Relaxed structures from a DFT study of the aqueous cleavage of the Si-O bond of Si(OH)3-OSi(OSiH3)3 (a cluster model of SiO2) by HF; 3 further explicit waters

They can include metastable forms and fragments. Learned potentials proposed many of the starting structures.

The reactants' complex (1 F, 19 H, 10 O and 5 Si atoms, singlet), relaxed in B3LYP-D4 in a continuum of water:
35
pbc="F F F"
O -3.465 0.06 1.54
Si -1.959 0.654 1.748
O -2.192 2.255 1.878
O -1.266 -0.027 3.058
O -0.996 0.348 0.462
Si -0.345 -0.519 -0.72
O -1.361 -1.639 -1.28
Si -2.307 -2.973 -1.061
O 1.023 -1.21 -0.157
Si 2.306 -2.084 -0.767
O 0.061 0.461 -1.957
Si -0.379 0.705 -3.546
F 0.042 3.631 2.142
O 2.259 2.023 -0.958
O 1.379 -0.304 2.52
O 1.885 2.234 1.69
H -3.594 -0.901 1.548
H -1.388 2.822 1.98
H -0.291 -0.181 3.005
H -1.442 -4.159 -0.861
H -3.169 -2.771 0.129
H -3.138 -3.141 -2.273
H 1.839 -3.44 -1.133
H 3.317 -2.153 0.308
H 2.846 -1.392 -1.958
H -1.823 1.023 -3.614
H 0.431 1.841 -4.035
H -0.089 -0.518 -4.328
H 0.893 2.973 1.929
H 1.508 1.568 -1.388
H 2.295 2.897 -1.375
H 1.356 -0.776 1.663
H 2.025 -0.771 3.071
H 2.01 2.148 0.703
H 1.728 1.317 2.034

The products' complex (1 F, 19 H, 10 O and 5 Si atoms, singlet), relaxed in B3LYP-D4 in a continuum of water:
35
pbc="F F F"
O 1.763 2.682 -2.286
Si 0.43 1.966 -2.841
O 0.518 0.369 -3.087
O -0.822 2.391 -1.871
O 0.925 -0.97 -0.814
Si -0.285 -1.341 0.201
O -0.156 -0.451 1.57
Si 0.081 -0.694 3.2
O -1.674 -0.992 -0.545
Si -3.196 -0.361 -0.508
O -0.248 -2.905 0.614
Si -1.024 -4.353 0.772
F 0.187 2.574 -4.309
O 3.115 -0.035 0.23
O 2.278 2.559 0.324
O -0.333 2.359 0.93
H 1.994 2.67 -1.315
H 0.664 -0.199 -2.285
H -1.696 1.998 -2.029
H 0.062 0.641 3.834
H 1.387 -1.356 3.418
H -1.01 -1.54 3.737
H -3.275 0.728 -1.511
H -4.164 -1.426 -0.854
H -3.483 0.178 0.841
H -0.348 -5.351 -0.088
H -0.947 -4.774 2.19
H -2.441 -4.205 0.363
H 1.805 -0.644 -0.434
H 3.883 -0.096 -0.358
H -0.373 1.418 1.183
H 2.738 3.295 0.754
H 2.918 0.931 0.307
H 1.345 2.556 0.676
H -0.617 2.378 -0.007

An intermediate (1 F, 19 H, 10 O and 5 Si atoms, singlet), relaxed in B3LYP-D4 in a continuum of water:
35
pbc="F F F"
O -0.148 -2.177 2.094
Si -0.233 -2.087 0.331
O -1.433 -3.247 0.307
O 1.395 -2.513 0.198
O -0.597 -0.46 0.475
Si -0.557 0.764 -0.574
O -0.789 2.136 0.291
Si -1.526 3.598 -0.011
O -1.74 0.703 -1.681
Si -2.681 -0.294 -2.6
O 0.888 0.881 -1.301
Si 1.796 0.307 -2.552
F -0.319 -1.944 -1.418
O 1.256 -0.458 3.192
O 0.001 1.802 2.991
O 3.103 -0.701 1.38
H 0.036 -3.058 2.449
H -1.738 -3.469 -0.585
H 1.691 -2.611 -0.72
H -1.146 4.501 1.096
H -2.995 3.418 -0.048
H -1.05 4.134 -1.307
H -1.901 -0.857 -3.724
H -3.249 -1.381 -1.771
H -3.781 0.54 -3.138
H 2.532 -0.907 -2.132
H 0.932 -0.002 -3.714
H 2.765 1.367 -2.916
H 0.552 2.565 3.227
H 0.617 -1.206 2.761
H 0.782 0.44 3.118
H -0.253 1.947 2.054
H 2.566 -1.363 0.877
H 3.174 0.068 0.794
H 2.05 -0.435 2.559

An intermediate (1 F, 19 H, 10 O and 5 Si atoms, singlet), relaxed in B3LYP-D4 in a continuum of water:
35
pbc="F F F"
O -0.335 2.032 0.99
Si -1.204 0.779 0.296
O -2.861 0.804 0.243
O -1.385 0.024 1.977
O -0.339 -0.572 -0.13
Si 0.748 -0.88 -1.293
O 1.548 -2.23 -0.901
Si 1.463 -3.655 -0.077
O 0.025 -1.09 -2.729
Si -1.325 -0.748 -3.612
O 1.839 0.321 -1.394
Si 2.127 1.739 -2.196
F -1.06 1.459 -1.276
O 0.83 -0.809 3.066
O -2.654 1.437 3.798
O 2.241 1.08 1.686
H -0.12 2.745 0.37
H -3.221 1.196 -0.566
H -1.879 0.566 2.665
H 0.285 -4.432 -0.53
H 2.706 -4.409 -0.351
H 1.347 -3.387 1.377
H -1.423 -1.778 -4.673
H -2.53 -0.806 -2.752
H -1.207 0.589 -4.235
H 1.378 1.765 -3.472
H 3.582 1.814 -2.461
H 1.721 2.878 -1.342
H -0.539 -0.332 2.406
H 1.476 -0.219 2.6
H 1.053 -1.711 2.787
H -3.597 1.211 3.842
H -2.637 2.385 3.589
H 2.556 0.718 0.842
H 1.39 1.515 1.456
